Relaxed structures: Pnma Ru4Si3(001) on P63/mmc Ta3AlC2(0001)

4 cells of Ru4Si3(001) on 10 of Ta3AlC2(0001), with [010] along [5-4-10]; the film is strained by +3.2% and −3.9% in the plane and +0.6% along its normal. The learned potential PET-MAD placed the film on the substrate, for up to three pairs of terminations. DFT then relaxed up to 6 Å on each side of the interface, with the rest of the substrate held and the rest of the film rigid, and the same atoms of each slab alone.

The interface (20 Al, 40 C, 64 Ru, 48 Si and 60 Ta atoms), relaxed in r2SCAN+rVV10:
232
Lattice="-1.5407 8.0054 0 -9.2439 -5.337 0 0 0 48" pbc="T T F"
Al -7.703 -2.675 6.675
Al -9.244 -0.006 6.675
Al -6.162 -0.006 6.675
Al -3.081 -0.006 6.675
Al -7.703 2.662 6.675
Al -4.622 2.662 6.675
Al -1.541 2.662 6.675
Al -6.162 5.331 6.675
Al -3.081 5.331 6.675
Al -1.541 7.999 6.675
Ta -9.247 -3.557 8.87
Ta -6.166 -3.557 8.87
Ta -7.707 -0.888 8.87
Ta -4.625 -0.888 8.87
Ta -1.544 -0.888 8.87
Ta -9.247 1.78 8.87
Ta -6.166 1.78 8.87
Ta -3.085 1.78 8.87
Ta -4.625 4.448 8.87
Ta -1.544 4.448 8.87
C -7.705 -4.448 10.114
C -9.246 -1.779 10.114
C -6.164 -1.779 10.114
C -3.083 -1.779 10.114
C -7.705 0.889 10.114
C -4.624 0.889 10.114
C -1.542 0.889 10.114
C -6.164 3.558 10.114
C -3.083 3.558 10.114
C -1.542 6.226 10.114
Ta -7.703 -2.668 11.426
Ta -4.622 -2.669 11.426
Ta -9.244 0 11.426
Ta -6.163 0 11.426
Ta -3.081 0 11.426
Ta 0 0 11.426
Ta -7.703 2.668 11.426
Ta -4.622 2.668 11.426
Ta -1.541 2.668 11.426
Ta -3.081 5.337 11.426
C -9.244 -3.558 12.733
C -6.163 -3.558 12.733
C -7.703 -0.89 12.733
C -4.622 -0.89 12.733
C -1.541 -0.89 12.733
C -9.244 1.779 12.733
C -6.163 1.779 12.733
C -3.081 1.779 12.733
C -4.622 4.447 12.733
C -1.541 4.447 12.733
Ta -7.703 -4.447 14.001
Ta -9.244 -1.779 14.001
Ta -6.163 -1.779 14.001
Ta -3.081 -1.779 14.001
Ta -7.703 0.889 14.001
Ta -4.622 0.889 14.001
Ta -1.541 0.889 14.001
Ta -6.163 3.558 14.001
Ta -3.081 3.558 14.001
Ta -1.541 6.226 14.001
Al -7.703 -2.668 16.214
Al -4.622 -2.669 16.214
Al -9.244 0 16.214
Al -6.163 0 16.214
Al -3.081 0 16.214
Al 0 0 16.214
Al -7.703 2.668 16.214
Al -4.622 2.668 16.214
Al -1.541 2.668 16.214
Al -3.081 5.337 16.214
Ta -7.703 -4.447 18.427
Ta -9.244 -1.779 18.427
Ta -6.163 -1.779 18.427
Ta -3.081 -1.779 18.427
Ta -7.703 0.889 18.427
Ta -4.622 0.889 18.427
Ta -1.541 0.889 18.427
Ta -6.163 3.558 18.427
Ta -3.081 3.558 18.427
Ta -1.541 6.226 18.427
C -9.23 -3.558 19.683
C -6.165 -3.554 19.682
C -7.706 -0.893 19.689
C -4.626 -0.89 19.682
C -9.241 1.765 19.676
C -6.164 1.77 19.677
C -3.067 1.772 19.676
C -1.538 4.445 19.687
C -4.622 4.45 19.681
C -3.08 7.106 19.68
Ta -7.701 -2.66 21.019
Ta -9.245 -0.012 21.022
Ta -6.16 -0.005 21.004
Ta -3.072 -0.024 20.977
Ta -7.71 2.655 20.983
Ta -4.617 2.66 20.963
Ta -1.52 2.666 20.997
Ta -6.155 5.336 20.995
Ta -3.082 5.329 21.011
Ta -1.539 7.994 20.971
C -7.692 -4.441 22.278
C -7.718 0.873 22.32
C -4.632 0.867 22.274
C -1.505 0.862 22.274
C -6.166 3.553 22.252
C -3.084 3.566 22.295
C -4.621 6.214 22.327
C -1.563 6.211 22.318
C -9.223 -1.758 22.355
C -6.149 -1.746 22.369
Ta -3.071 1.762 23.434
Ta -9.294 1.82 23.549
Ta -6.175 1.817 23.534
Ta -7.688 4.454 23.531
Ta -9.206 -3.567 23.556
Ta -4.673 4.402 23.558
Ta -1.556 4.419 23.592
Ta -3.059 7.121 23.614
Ta -7.722 -0.862 23.701
Ta -4.574 -0.852 23.663
Si -1.527 2.045 25.503
Si -1.543 5.973 25.648
Ru -7.43 -3.065 25.684
Si -5.038 -2.488 25.708
Si -5.981 0.499 25.671
Ru -8.268 1 25.721
Ru -4.156 5.554 25.732
Ru -3.991 1.818 25.756
Ru -6.291 3.241 25.92
Ru -9.122 -5.107 26.162
Ru -9.671 -1.359 26.285
Si -2.09 -0.314 26.774
Ru -4.375 -0.613 26.924
Si -7.525 -1.044 27.098
Si -3.514 3.676 27.143
Si -8.358 2.986 27.15
Ru -1.814 1.918 27.736
Ru -2.426 5.846 27.821
Ru -5.941 -2.732 27.924
Ru -6.643 1.1 27.914
Ru -8.471 -3.284 28.252
Ru -9.211 0.732 28.276
Ru -4.965 5.235 28.298
Ru -4.276 1.621 28.456
Si -9.945 -1.449 28.878
Si -1.606 7.966 28.923
Si -5.004 -0.655 29.243
Ru -2.501 -0.348 29.306
Si -5.808 3.298 29.254
Ru -8.112 2.985 29.529
Ru -7.381 -1.013 29.561
Ru -2.973 3.713 29.564
Ru -1.797 6.063 30.545
Si -7.725 -3.148 30.581
Ru -5.193 -2.736 30.576
Si -8.529 0.901 30.609
Ru -5.985 1.243 30.609
Si -3.415 1.584 30.646
Ru -0.945 1.859 30.553
Si -4.227 5.577 30.588
Si -6.422 -0.811 31.8
Si -1.415 -0.144 31.8
Si -7.193 3.192 31.8
Si -2.186 3.859 31.8
Ru -8.988 -1.187 31.863
Ru -3.981 -0.52 31.863
Ru -9.758 2.816 31.863
Ru -4.751 3.483 31.863
Ru -6.878 -2.943 32.895
Ru -7.648 1.06 32.895
Ru -2.641 1.727 32.895
Ru -3.411 5.73 32.895
Si -9.444 -3.319 32.959
Si -10.215 0.684 32.959
Si -5.208 1.351 32.959
Si -5.978 5.354 32.959
Si -8.176 -1.037 34.166
Ru -5.667 -0.741 34.206
Si -3.169 -0.37 34.166
Ru -0.66 -0.074 34.206
Si -8.946 2.966 34.166
Ru -6.437 3.262 34.206
Si -3.939 3.633 34.166
Ru -1.43 3.929 34.206
Ru -8.537 -3.153 35.214
Ru -9.307 0.85 35.214
Ru -4.3 1.517 35.214
Ru -5.07 5.519 35.214
Si -5.908 -2.786 35.619
Si -6.678 1.216 35.619
Si -1.671 1.884 35.619
Si -2.441 5.886 35.619
Ru -7.369 -0.935 36.436
Ru -2.362 -0.268 36.436
Ru -8.139 3.067 36.436
Ru -3.132 3.735 36.436
Ru -9.869 -1.264 36.908
Ru -4.862 -0.597 36.908
Ru -10.639 2.738 36.908
Ru -5.632 3.406 36.908
Si -8.435 -3.132 37.825
Si -9.206 0.87 37.825
Si -4.199 1.538 37.825
Si -4.969 5.54 37.825
Ru -6.026 -2.808 38.108
Ru -6.796 1.195 38.108
Ru -1.789 1.862 38.108
Ru -2.559 5.865 38.108
Ru -8.142 -1.05 39.063
Ru -3.135 -0.383 39.063
Ru -8.912 2.953 39.063
Ru -3.905 3.62 39.063
Si -5.667 -0.696 39.175
Si -0.66 -0.029 39.175
Si -6.438 3.307 39.175
Si -1.431 3.974 39.175
Ru -9.325 -3.259 40.348
Ru -10.095 0.744 40.348
Ru -5.088 1.411 40.348
Ru -5.859 5.414 40.348
Si -6.893 -2.986 40.41
Si -7.664 1.017 40.41
Si -2.656 1.684 40.41
Si -3.427 5.687 40.41
Si -8.953 -1.103 41.415
Ru -6.5 -0.868 41.395
Si -3.946 -0.435 41.415
Ru -1.492 -0.201 41.395
Si -9.723 2.9 41.415
Ru -7.27 3.135 41.395
Si -4.716 3.567 41.415
Ru -2.263 3.802 41.395

The strained slab of Pnma Ru4Si3(001) alone (64 Ru and 48 Si atoms), relaxed in r2SCAN+rVV10:
112
Lattice="-1.5407 8.0054 0 -9.2439 -5.337 0 0 0 28.8" pbc="T T F"
Si -5.174 -2.751 6.498
Si -5.909 1.164 6.505
Si -0.943 1.872 6.487
Si -1.665 5.875 6.507
Ru -7.663 -3.051 6.627
Ru -8.393 1.008 6.642
Ru -3.419 1.694 6.641
Ru -4.171 5.597 6.629
Ru -9.893 -1.335 7.425
Ru -10.689 2.681 7.413
Ru -5.765 3.332 7.392
Ru -4.8 -0.649 7.457
Si -2.465 -0.324 7.844
Si -7.544 -0.993 7.854
Si -8.323 3.025 7.904
Si -3.376 3.682 7.921
Ru -6.012 -2.814 8.767
Ru -6.758 1.103 8.778
Ru -1.765 1.81 8.772
Ru -2.533 5.813 8.768
Ru -8.501 -3.247 9.195
Ru -9.276 0.784 9.188
Ru -4.272 1.477 9.193
Ru -5.033 5.405 9.191
Si -9.996 -1.376 9.894
Si -5.008 -0.701 9.903
Si -5.789 3.284 9.881
Si -1.566 7.957 9.88
Ru -7.378 -0.999 10.394
Ru -2.38 -0.333 10.38
Ru -8.118 3.006 10.379
Ru -3.098 3.675 10.392
Ru -5.211 -2.716 11.433
Ru -5.977 1.272 11.439
Ru -0.968 1.937 11.435
Ru -1.746 5.96 11.437
Si -7.706 -3.116 11.472
Si -8.487 0.903 11.471
Si -3.475 1.567 11.474
Si -4.243 5.56 11.47
Ru -8.991 -1.186 12.723
Si -6.426 -0.81 12.661
Ru -3.984 -0.519 12.723
Si -1.419 -0.143 12.661
Ru -9.762 2.816 12.723
Si -7.196 3.193 12.661
Ru -4.755 3.483 12.723
Si -2.189 3.86 12.661
Si -9.448 -3.318 13.82
Ru -6.881 -2.942 13.756
Si -10.218 0.685 13.82
Ru -7.652 1.061 13.756
Si -5.211 1.352 13.82
Ru -2.644 1.728 13.756
Si -5.982 5.355 13.82
Ru -3.415 5.731 13.756
Si -8.18 -1.036 15.027
Si -3.173 -0.369 15.027
Si -8.95 2.967 15.027
Si -3.943 3.634 15.027
Ru -5.67 -0.74 15.067
Ru -0.663 -0.073 15.067
Ru -6.441 3.262 15.067
Ru -1.433 3.929 15.067
Ru -8.54 -3.152 16.075
Ru -9.311 0.85 16.075
Ru -4.304 1.518 16.075
Ru -5.074 5.52 16.075
Si -5.911 -2.785 16.48
Si -6.682 1.217 16.48
Si -1.675 1.884 16.48
Si -2.445 5.887 16.48
Ru -7.373 -0.934 17.297
Ru -2.365 -0.267 17.297
Ru -8.143 3.068 17.297
Ru -3.136 3.736 17.297
Ru -9.873 -1.264 17.769
Ru -4.866 -0.596 17.769
Ru -10.643 2.739 17.769
Ru -5.636 3.406 17.769
Si -8.439 -3.131 18.685
Si -9.209 0.871 18.685
Si -4.202 1.538 18.685
Si -4.973 5.541 18.685
Ru -6.029 -2.807 18.968
Ru -6.8 1.196 18.968
Ru -1.793 1.863 18.968
Ru -2.563 5.866 18.968
Ru -8.145 -1.049 19.924
Ru -3.138 -0.382 19.924
Ru -8.916 2.953 19.924
Ru -3.909 3.621 19.924
Si -5.671 -0.695 20.035
Si -0.664 -0.028 20.035
Si -6.441 3.308 20.035
Si -1.434 3.975 20.035
Ru -9.329 -3.258 21.209
Ru -10.099 0.745 21.209
Ru -5.092 1.412 21.209
Ru -5.862 5.415 21.209
Si -6.897 -2.985 21.27
Si -7.667 1.018 21.27
Si -2.66 1.685 21.27
Si -3.43 5.688 21.27
Si -8.957 -1.102 22.276
Ru -6.503 -0.867 22.256
Si -3.95 -0.435 22.276
Ru -1.496 -0.2 22.256
Si -9.727 2.901 22.276
Ru -7.274 3.135 22.256
Si -4.72 3.568 22.276
Ru -2.266 3.803 22.256

The interface (20 Al, 40 C, 64 Ru, 48 Si and 60 Ta atoms), relaxed in r2SCAN+rVV10:
232
Lattice="-1.5407 8.0054 0 -9.2439 -5.337 0 0 0 48" pbc="T T F"
Al -7.703 -2.675 6.633
Al -9.244 -0.006 6.633
Al -6.162 -0.006 6.633
Al -3.081 -0.006 6.633
Al -7.703 2.662 6.633
Al -4.622 2.662 6.633
Al -1.541 2.662 6.633
Al -6.162 5.331 6.633
Al -3.081 5.331 6.633
Al -1.541 7.999 6.633
Ta -9.247 -3.557 8.828
Ta -6.166 -3.557 8.828
Ta -7.707 -0.888 8.828
Ta -4.625 -0.888 8.828
Ta -1.544 -0.888 8.828
Ta -9.247 1.78 8.828
Ta -6.166 1.78 8.828
Ta -3.085 1.78 8.828
Ta -4.625 4.448 8.828
Ta -1.544 4.448 8.828
C -7.705 -4.448 10.073
C -9.246 -1.779 10.073
C -6.164 -1.779 10.073
C -3.083 -1.779 10.073
C -7.705 0.889 10.073
C -4.624 0.889 10.073
C -1.542 0.889 10.073
C -6.164 3.558 10.073
C -3.083 3.558 10.073
C -1.542 6.226 10.073
Ta -7.703 -2.668 11.384
Ta -4.622 -2.669 11.384
Ta -9.244 0 11.384
Ta -6.163 0 11.384
Ta -3.081 0 11.384
Ta 0 0 11.384
Ta -7.703 2.668 11.384
Ta -4.622 2.668 11.384
Ta -1.541 2.668 11.384
Ta -3.081 5.337 11.384
C -9.244 -3.558 12.691
C -6.163 -3.558 12.691
C -7.703 -0.89 12.691
C -4.622 -0.89 12.691
C -1.541 -0.89 12.691
C -9.244 1.779 12.691
C -6.163 1.779 12.691
C -3.081 1.779 12.691
C -4.622 4.447 12.691
C -1.541 4.447 12.691
Ta -7.703 -4.447 13.959
Ta -9.244 -1.779 13.959
Ta -6.163 -1.779 13.959
Ta -3.081 -1.779 13.959
Ta -7.703 0.889 13.959
Ta -4.622 0.889 13.959
Ta -1.541 0.889 13.959
Ta -6.163 3.558 13.959
Ta -3.081 3.558 13.959
Ta -1.541 6.226 13.959
Al -7.703 -2.668 16.172
Al -4.622 -2.669 16.172
Al -9.244 0 16.172
Al -6.163 0 16.172
Al -3.081 0 16.172
Al 0 0 16.172
Al -7.703 2.668 16.172
Al -4.622 2.668 16.172
Al -1.541 2.668 16.172
Al -3.081 5.337 16.172
Ta -7.703 -4.447 18.386
Ta -9.244 -1.779 18.386
Ta -6.163 -1.779 18.386
Ta -3.081 -1.779 18.386
Ta -7.703 0.889 18.386
Ta -4.622 0.889 18.386
Ta -1.541 0.889 18.386
Ta -6.163 3.558 18.386
Ta -3.081 3.558 18.386
Ta -1.541 6.226 18.386
C -9.26 -3.567 19.643
C -7.705 -0.891 19.638
C -4.625 -0.89 19.633
C -1.537 -0.887 19.642
C -6.166 1.792 19.648
C -3.084 1.781 19.646
C -7.711 4.431 19.634
C -4.62 4.436 19.633
C -1.534 4.436 19.639
C -9.246 1.792 19.651
Ta -7.718 -2.686 20.931
Ta -9.245 0.023 20.934
Ta -6.173 0.012 20.943
Ta -3.087 0 20.945
Ta -6.172 5.307 20.927
Ta -3.084 5.333 20.928
Ta -0.014 0.002 21.003
Ta -7.706 2.672 21.014
Ta -4.615 2.658 20.973
Ta -1.537 2.653 20.983
C -9.25 -1.806 22.25
C -6.185 -1.813 22.186
C -4.636 6.199 22.188
C -1.552 6.251 22.236
C -7.716 -4.446 22.323
C -7.677 0.921 22.284
C -4.593 0.906 22.289
C -1.543 0.881 22.324
C -3.085 3.527 22.302
C -6.173 3.552 22.306
Ta -7.693 -0.873 23.42
Ta -4.658 -0.932 23.386
Ta -1.512 4.488 23.431
Ta -9.256 1.746 23.532
Ta -4.63 4.464 23.538
Ta -3.151 7.053 23.481
Ta -6.208 -3.481 23.588
Ta -6.127 1.769 23.583
Ta -9.22 -3.523 23.682
Ta -3.053 1.738 23.678
Ru -6.019 -0.74 25.542
Si -8.905 -1.138 25.593
Si -3.471 -0.515 25.608
Ru -1.028 -0.009 25.713
Si -9.375 2.979 25.72
Ru -6.841 3.206 25.655
Si -4.416 3.17 25.692
Ru -2.016 3.721 25.725
Ru -7.451 -2.884 26.454
Si -4.855 -2.647 26.524
Ru -8.269 0.984 26.464
Ru -3.959 5.545 26.55
Si -1.447 5.967 26.563
Si -5.632 1.246 26.69
Si -0.576 2.028 26.728
Ru -3.179 1.506 26.801
Ru -9.423 -1.227 27.93
Si -6.917 -1.039 27.952
Ru -4.422 -0.712 27.966
Si -1.925 -0.399 27.953
Ru -10.126 2.736 27.986
Si -7.678 2.922 27.955
Ru -5.169 3.365 27.995
Si -2.696 3.657 28.046
Ru -5.805 -2.947 28.9
Ru -6.549 1.069 28.927
Ru -2.299 5.796 28.941
Ru -1.489 1.767 28.992
Si -8.36 -3.246 29.349
Si -9.165 0.768 29.345
Si -4.146 1.415 29.279
Si -4.952 5.424 29.318
Ru -7.739 -1.106 30.195
Ru -2.728 -0.432 30.2
Ru -8.49 2.89 30.223
Ru -3.503 3.574 30.231
Ru -5.224 -0.792 30.658
Ru -0.217 -0.124 30.658
Ru -5.994 3.211 30.658
Ru -0.987 3.878 30.658
Si -5.917 -2.945 31.475
Si -6.687 1.057 31.475
Si -1.68 1.724 31.475
Si -2.45 5.727 31.475
Ru -8.293 -3.249 31.881
Ru -9.064 0.754 31.881
Ru -4.057 1.421 31.881
Ru -4.827 5.424 31.881
Si -9.423 -1.363 32.93
Ru -6.923 -0.991 32.887
Si -4.416 -0.696 32.93
Ru -1.916 -0.324 32.887
Si -10.194 2.64 32.93
Ru -7.694 3.011 32.887
Si -5.187 3.307 32.93
Ru -2.686 3.678 32.887
Si -7.384 -3.083 34.138
Si -8.154 0.919 34.138
Si -3.147 1.587 34.138
Si -3.917 5.589 34.138
Ru -4.942 -2.793 34.201
Ru -5.712 1.21 34.201
Ru -0.705 1.877 34.201
Ru -1.476 5.88 34.201
Ru -8.609 -1.213 35.233
Ru -3.602 -0.546 35.233
Ru -9.38 2.79 35.233
Ru -4.373 3.457 35.233
Si -6.169 -0.922 35.297
Si -1.162 -0.255 35.297
Si -6.939 3.081 35.297
Si -1.932 3.748 35.297
Si -9.137 -3.309 36.504
Ru -6.628 -3.014 36.545
Si -9.908 0.693 36.504
Ru -7.398 0.989 36.545
Si -4.901 1.36 36.504
Ru -2.391 1.656 36.545
Si -5.671 5.363 36.504
Ru -3.162 5.659 36.545
Ru -5.25 -0.751 37.559
Ru -0.243 -0.084 37.559
Ru -6.02 3.252 37.559
Ru -1.013 3.919 37.559
Si -7.596 -1.038 38.052
Si -2.589 -0.371 38.052
Si -8.367 2.965 38.052
Si -3.36 3.632 38.052
Ru -8.353 -3.195 38.764
Ru -9.123 0.808 38.764
Ru -4.116 1.475 38.764
Ru -4.886 5.478 38.764
Ru -5.851 -2.887 39.181
Ru -6.622 1.116 39.181
Ru -1.615 1.783 39.181
Ru -2.385 5.786 39.181
Si -5.077 -0.765 40.072
Si -5.847 3.237 40.072
Si -0.84 3.905 40.072
Si -1.61 7.907 40.072
Ru -7.721 -1.094 40.523
Ru -2.714 -0.427 40.523
Ru -8.491 2.908 40.523
Ru -3.484 3.575 40.523
Ru -9.245 -3.422 41.349
Ru -10.015 0.581 41.349
Ru -5.008 1.248 41.349
Ru -5.779 5.25 41.349
Si -6.693 -2.965 41.442
Si -7.464 1.037 41.442
Si -2.457 1.705 41.442
Si -3.227 5.707 41.442

The strained slab of Pnma Ru4Si3(001) alone (64 Ru and 48 Si atoms), relaxed in r2SCAN+rVV10:
112
Lattice="-1.5407 8.0054 0 -9.2439 -5.337 0 0 0 28.8" pbc="T T F"
Si -8.592 -1.293 6.494
Ru -6.07 -0.847 6.528
Si -3.585 -0.626 6.494
Ru -1.063 -0.18 6.528
Si -9.362 2.709 6.494
Ru -6.84 3.155 6.528
Si -4.355 3.376 6.494
Ru -1.833 3.822 6.528
Ru -7.462 -3.14 7.493
Si -4.923 -2.738 7.513
Ru -8.233 0.862 7.493
Si -5.693 1.264 7.513
Ru -3.226 1.529 7.493
Si -0.686 1.931 7.513
Ru -3.996 5.532 7.493
Si -1.457 5.934 7.513
Ru -9.4 -1.347 8.834
Si -6.874 -1.063 8.772
Ru -4.393 -0.68 8.834
Si -1.867 -0.396 8.772
Ru -10.17 2.655 8.834
Si -7.644 2.939 8.772
Ru -5.163 3.322 8.834
Si -2.637 3.606 8.772
Ru -5.775 -2.948 9.804
Ru -6.545 1.055 9.804
Ru -1.538 1.722 9.804
Ru -2.308 5.725 9.804
Si -8.362 -3.277 10.111
Si -9.132 0.726 10.111
Si -4.125 1.393 10.11
Si -4.896 5.396 10.111
Ru -7.713 -1.146 11.043
Ru -2.706 -0.479 11.043
Ru -8.483 2.856 11.043
Ru -3.476 3.524 11.043
Ru -5.213 -0.815 11.497
Ru -5.983 3.188 11.497
Ru -0.976 3.855 11.497
Ru -1.747 7.858 11.497
Si -5.906 -2.968 12.314
Si -6.676 1.034 12.314
Si -1.669 1.701 12.314
Si -2.439 5.704 12.314
Ru -8.283 -3.272 12.72
Ru -9.053 0.731 12.72
Ru -4.046 1.398 12.72
Ru -4.816 5.401 12.72
Ru -6.913 -1.015 13.726
Ru -1.905 -0.347 13.726
Ru -7.683 2.988 13.726
Ru -2.676 3.655 13.726
Si -9.413 -1.386 13.77
Si -4.406 -0.719 13.77
Si -10.183 2.617 13.77
Si -5.176 3.284 13.77
Si -7.373 -3.107 14.977
Ru -4.931 -2.816 15.04
Si -8.143 0.896 14.977
Ru -5.702 1.187 15.04
Si -3.136 1.563 14.977
Ru -0.695 1.854 15.04
Si -3.906 5.566 14.977
Ru -1.465 5.857 15.04
Ru -8.599 -1.236 16.072
Si -6.158 -0.945 16.136
Ru -3.592 -0.569 16.072
Si -1.151 -0.278 16.136
Ru -9.369 2.767 16.072
Si -6.929 3.058 16.136
Ru -4.362 3.434 16.072
Si -1.922 3.725 16.136
Si -9.127 -3.333 17.343
Si -9.897 0.67 17.343
Si -4.89 1.337 17.343
Si -5.66 5.34 17.343
Ru -6.617 -3.037 17.384
Ru -7.388 0.966 17.384
Ru -2.381 1.633 17.384
Ru -3.151 5.635 17.384
Ru -5.239 -0.774 18.398
Ru -0.232 -0.107 18.398
Ru -6.01 3.229 18.398
Ru -1.002 3.896 18.398
Si -7.586 -1.061 18.891
Si -2.579 -0.394 18.891
Si -8.356 2.942 18.891
Si -3.349 3.609 18.891
Ru -8.342 -3.218 19.603
Ru -9.112 0.785 19.603
Ru -4.105 1.452 19.603
Ru -4.875 5.454 19.603
Ru -5.841 -2.91 20.02
Ru -6.611 1.093 20.02
Ru -1.604 1.76 20.02
Ru -2.374 5.763 20.02
Si -5.066 -0.788 20.911
Si -5.836 3.214 20.911
Si -0.829 3.881 20.911
Si -1.6 7.884 20.911
Ru -7.71 -1.118 21.363
Ru -2.703 -0.451 21.363
Ru -8.48 2.885 21.363
Ru -3.473 3.552 21.363
Ru -9.234 -3.445 22.188
Ru -10.005 0.557 22.188
Ru -4.998 1.224 22.188
Ru -5.768 5.227 22.188
Si -6.683 -2.988 22.281
Si -7.453 1.014 22.281
Si -2.446 1.681 22.281
Si -3.216 5.684 22.281
